Relaxed structures from a DFT study of the aqueous equilibrium [In(H2O)6]³⁺ + C5H10NO2S⁻ ⇌ [In(C5H10NO2S)(H2O)4]²⁺ + 2 H2O; ligand, in any protonation state: L-methioninate

They can include metastable forms and fragments. Learned potentials proposed many of the starting structures.

A dissolved species (5 C, 20 H, 1 In, 1 N, 7 O and 1 S atoms, charge +2, singlet), relaxed in B3LYP-D4 in a continuum of water:
35
pbc="F F F"
In -0.695 2.11 -1.26
N 1.902 -0.134 1.982
C 1.737 -1.06 0.818
C 1.153 -2.41 1.245
C -0.207 -2.422 1.945
S -1.686 -1.98 0.973
C -1.655 -3.206 -0.358
C 0.977 -0.357 -0.309
O 0.552 0.82 -0.044
O 0.863 -0.959 -1.389
H 2.413 -0.597 2.747
H 1 0.193 2.355
H 2.751 -1.243 0.434
H 1.136 -3.05 0.352
H 1.878 -2.874 1.935
H -0.233 -1.74 2.81
H -0.379 -3.434 2.342
H -0.789 -3.06 -1.017
H -1.648 -4.223 0.062
H -2.578 -3.061 -0.937
O -0.47 0.66 -2.945
O -2.369 0.776 -0.566
O 1.278 3.096 -1.821
O -0.838 3.286 0.677
O -1.855 3.407 -2.339
H -2.051 -0.005 -0.051
H -1.956 4.242 -1.857
H 0.038 1.008 -3.698
H -0.815 4.252 0.562
H 1.986 2.982 -1.164
H 2.434 0.705 1.717
H 1.219 4.052 -1.986
H -3.031 1.217 -0.007
H 0.081 -0.073 -2.535
H -0.144 3.079 1.326

A dissolved species (5 C, 16 H, 1 In, 1 N, 5 O and 1 S atoms, charge +2, singlet), relaxed in B3LYP-D4 in a continuum of water:
29
pbc="F F F"
In -0.972 0.046 0.801
N 1.152 -0.668 0.887
C 1.994 0.476 0.449
C 2.109 0.535 -1.089
C 0.954 1.153 -1.876
S -0.701 0.37 -1.79
C -0.398 -1.311 -2.399
C 1.428 1.801 1.001
O 0.151 1.861 1.2
O 2.194 2.751 1.173
H 1.352 -1.504 0.329
H 1.37 -0.914 1.858
H 3.005 0.354 0.86
H 2.991 1.148 -1.327
H 2.332 -0.479 -1.456
H 1.204 1.163 -2.947
H 0.764 2.196 -1.579
H 0.332 -1.843 -1.777
H -1.365 -1.831 -2.373
H -0.043 -1.236 -3.436
O -2.04 -1.902 0.633
O -2.899 1.155 0.705
O -1.367 -0.15 2.986
H -1.569 -2.603 0.149
H -2.936 -1.865 0.254
H -3.652 0.645 0.357
H -3.194 1.515 1.561
H -1.545 -1.056 3.296
H -0.652 0.194 3.551

A dissolved species (5 C, 18 H, 1 In, 1 N, 6 O and 1 S atoms, charge +2, singlet), relaxed in B3LYP-D4 in a continuum of water:
32
pbc="F F F"
In 0.493 0.956 0.19
N -1.499 0.292 -0.707
C -2.195 -0.593 0.251
C -1.696 -2.048 0.139
C -0.367 -2.405 0.803
S 1.161 -1.573 0.234
C 1.248 -2.002 -1.525
C -2.001 -0.049 1.677
O -0.948 0.659 1.882
O -2.823 -0.348 2.553
H -1.402 -0.161 -1.62
H -2.053 1.139 -0.869
H -3.274 -0.589 0.039
H -2.45 -2.692 0.617
H -1.685 -2.327 -0.926
H -0.169 -3.479 0.676
H -0.382 -2.205 1.885
H 2.136 -1.494 -1.924
H 0.353 -1.675 -2.066
H 1.373 -3.09 -1.605
O 0.732 1.6 -2.083
O 2.72 1.146 -0.386
O 1.644 1.256 2.183
O 0.074 3.134 0.276
H 0.916 0.851 -2.674
H -0.041 2.048 -2.466
H 2.901 1.834 -1.048
H 3.366 1.275 0.328
H 2.151 2.081 2.263
H 0.996 1.27 2.908
H 0.72 3.698 -0.185
H 0.002 3.49 1.179

A dissolved species (5 C, 20 H, 1 In, 1 N, 7 O and 1 S atoms, charge +2, singlet), relaxed in B3LYP-D4 in a continuum of water:
35
pbc="F F F"
In -0.713 -0.809 1.346
N -0.635 0.878 -0.175
C -1.088 0.499 -1.535
C -0.145 0.969 -2.658
C 1.109 0.14 -2.944
S 2.427 0.061 -1.682
C 2.896 1.802 -1.493
C -1.417 -1.003 -1.63
O -1.291 -1.717 -0.571
O -1.809 -1.45 -2.717
H 0.334 1.205 -0.179
H -1.188 1.664 0.175
H -2.054 1 -1.696
H -0.729 0.972 -3.591
H 0.118 2.021 -2.466
H 0.853 -0.914 -3.128
H 1.58 0.521 -3.862
H 3.736 1.825 -0.785
H 3.225 2.206 -2.461
H 2.072 2.41 -1.095
O -1.161 -3.046 1.697
O -0.352 -1.231 3.545
O 1.445 -1.235 1.069
O -2.818 -0.451 1.961
O -0.206 1.239 2.64
H -0.488 -3.568 2.166
H -1.265 -3.467 0.826
H 0.263 -1.953 3.758
H 0.016 -0.424 3.946
H 1.804 -0.804 0.248
H 2.011 -0.943 1.805
H -3.239 0.321 1.543
H -2.949 -0.343 2.919
H 0.583 1.733 2.361
H -0.925 1.892 2.663

A dissolved species with 12 outer waters (5 C, 40 H, 1 In, 1 N, 17 O and 1 S atoms, charge +2, singlet), relaxed in B3LYP-D4 in a continuum of water:
65
pbc="F F F"
In 0.62 -1.182 -0.109
N 2.515 -2.216 0.505
C 3.659 -1.525 -0.137
C 3.899 -2.003 -1.583
C 2.988 -1.46 -2.684
S 1.199 -1.843 -2.613
C 1.184 -3.656 -2.611
C 3.424 -0.008 -0.097
O 2.198 0.385 -0.147
O 4.398 0.756 -0.067
H 2.546 -3.221 0.315
H 2.603 -2.089 1.526
H 4.571 -1.73 0.44
H 4.919 -1.699 -1.861
H 3.895 -3.104 -1.584
H 3.324 -1.845 -3.658
H 3.022 -0.362 -2.742
H 1.676 -4.066 -1.721
H 0.129 -3.956 -2.63
H 1.688 -4.001 -3.524
O -0.972 -2.718 -0.065
O -0.701 0.394 -0.823
O 0.064 -0.878 1.993
H -1.655 -2.42 0.591
H -1.458 -2.809 -0.943
H -1.59 0.104 -1.19
H -0.888 1.083 -0.125
H -0.917 -0.909 2.117
H 0.457 -0.1 2.479
O -3.77 2.274 -2.583
H -3.716 2.562 -1.638
H -3.084 2.78 -3.043
O 4.212 3.459 0.565
H 4.293 2.52 0.269
H 4.386 3.989 -0.228
O -3.657 2.738 0.123
H -2.731 2.747 0.454
H -4.114 3.505 0.542
O -2.18 -2.736 -2.403
H -2.619 -1.854 -2.324
H -2.898 -3.378 -2.515
O -2.542 -1.501 1.811
H -3.218 -0.882 1.435
H -2.983 -1.981 2.527
O -1.096 2.272 1.053
H -1.201 1.829 1.91
H -0.191 2.661 1.079
O 3.233 -1.088 3.111
H 2.636 -0.315 3.213
H 3.173 -1.56 3.955
O 1.405 1.056 3.208
H 1.514 1.784 2.543
H 1.095 1.47 4.027
O -4.328 0.155 0.611
H -5.276 0.033 0.765
H -4.18 1.134 0.529
O 1.592 2.723 1.08
H 1.783 1.918 0.538
H 2.419 3.248 0.983
O -3.073 -0.257 -1.799
H -3.318 0.587 -2.253
H -3.62 -0.253 -0.977
O -5.04 4.842 1.238
H -4.972 4.885 2.205
H -4.732 5.712 0.936

A dissolved species with 12 outer waters (5 C, 42 H, 1 In, 1 N, 18 O and 1 S atoms, charge +2, singlet), relaxed in B3LYP-D4 in a continuum of water:
68
pbc="F F F"
In -0.294 -0.251 -0.017
N -2.386 -0.764 -0.839
C -3.208 -1.461 0.166
C -2.976 -2.985 0.142
C -1.729 -3.511 0.848
S -0.098 -2.935 0.265
C -0.059 -3.525 -1.448
C -2.89 -0.9 1.559
O -1.751 -0.356 1.722
O -3.73 -1.051 2.47
H -2.351 -1.289 -1.716
H -2.814 0.139 -1.062
H -4.274 -1.276 -0.032
H -3.835 -3.462 0.638
H -3 -3.321 -0.906
H -1.698 -4.609 0.78
H -1.732 -3.256 1.919
H 0.932 -3.266 -1.843
H -0.837 -3.051 -2.059
H -0.184 -4.616 -1.444
O -0.128 0.535 -2.147
O 1.78 -0.741 -0.781
O 1.018 -0.017 1.858
O -0.613 1.935 0.248
H 0.255 -0.087 -2.822
H -0.923 0.957 -2.567
H 2.272 0.017 -1.21
H 2.393 -1.11 -0.102
H 1.608 0.781 1.79
H 0.518 0.102 2.706
H 0.127 2.465 -0.158
H -0.654 2.225 1.211
O -0.684 2.79 2.748
H -0.542 2.026 3.359
H -1.554 3.148 2.983
O -3.174 2.32 -0.752
H -3.564 3.181 -0.542
H -2.28 2.319 -0.338
O -0.199 0.535 4.229
H 0.364 0.583 5.016
H -1.05 0.105 4.515
O 2.7 2.101 1.615
H 2.945 2.573 2.425
H 3.53 1.67 1.276
O 1.597 3.183 -0.601
H 1.635 4.145 -0.702
H 2.055 2.973 0.253
O 4.717 0.736 0.438
H 4.396 -0.143 0.726
H 4.328 0.863 -0.454
O 3.163 1.263 -1.847
H 3.147 1.19 -2.828
H 2.629 2.052 -1.603
O 0.97 -1.019 -4.05
H 1.743 -0.463 -4.3
H 1.35 -1.825 -3.667
O -2.311 1.685 -3.257
H -2.094 2.462 -3.795
H -2.718 2.042 -2.43
O 3.307 -1.551 1.339
H 3.443 -2.476 1.591
H 2.562 -1.22 1.881
O -2.551 -0.624 4.893
H -3.025 -0.744 4.028
H -3.12 -0.041 5.418
O 3.015 0.8 -4.587
H 2.691 1.534 -5.134
H 3.835 0.51 -5.018

A dissolved species with 12 outer waters (5 C, 44 H, 1 In, 1 N, 19 O and 1 S atoms, charge +2, singlet), relaxed in B3LYP-D4 in a continuum of water:
71
pbc="F F F"
In -0.552 0.692 -2.361
N 2.303 -1.013 0.693
C 2.044 -2.216 -0.15
C 1.545 -3.402 0.682
C 0.31 -3.176 1.554
S -1.274 -2.858 0.707
C -1.568 -4.426 -0.147
C 1.126 -1.812 -1.31
O 0.754 -0.597 -1.258
O 0.848 -2.633 -2.201
H 2.881 -1.233 1.529
H 1.42 -0.573 1.026
H 3.006 -2.503 -0.6
H 1.384 -4.242 -0.009
H 2.366 -3.709 1.351
H 0.441 -2.319 2.232
H 0.161 -4.06 2.192
H -0.804 -4.602 -0.915
H -1.585 -5.256 0.573
H -2.552 -4.341 -0.63
O -0.603 -1.004 -3.842
O -2.19 -0.252 -1.174
O 1.283 1.605 -3.334
O 0.076 1.961 -0.606
O -1.88 1.921 -3.36
H -1.832 -1.003 -0.655
H -1.381 2.577 -3.871
H -0.043 -0.732 -4.619
H -0.263 2.895 -0.605
H 2.027 1.529 -2.69
H 2.775 -0.274 0.145
H 1.097 2.59 -3.417
H -2.566 0.398 -0.506
H -0.104 -1.736 -3.39
H -0.042 1.544 0.291
O 1.015 0.108 -5.689
H 1.794 -0.405 -5.954
H 1.325 0.7 -4.97
O -0.841 4.426 -1.071
H -1.801 4.203 -1.231
H -0.824 5.192 -0.478
O 2.855 1.461 -1.017
H 3.466 2.187 -0.82
H 1.978 1.767 -0.702
O 3.597 -1.258 3.226
H 3.5 -2.091 3.716
H 4.533 -1.019 3.318
O 0.036 0.58 1.682
H 0.598 0.773 2.466
H -0.763 0.141 2.052
O -2.062 -0.719 3.026
H -2.146 -1.625 2.681
H -1.526 -0.789 3.859
O -3.266 3.425 -1.629
H -2.814 2.845 -2.306
H -3.375 2.835 -0.854
O -4.441 0.534 2.59
H -4.678 1.158 3.293
H -3.624 0.075 2.908
O -0.425 -0.655 5.189
H 0.371 -0.222 4.797
H -0.111 -1.509 5.525
O 0.556 4.147 -3.452
H 1.237 4.829 -3.551
H 0.096 4.35 -2.602
O 1.673 0.624 3.911
H 2.416 0.003 3.724
H 2.071 1.389 4.354
O -3.086 1.598 0.502
H -2.283 1.929 0.934
H -3.659 1.271 1.246
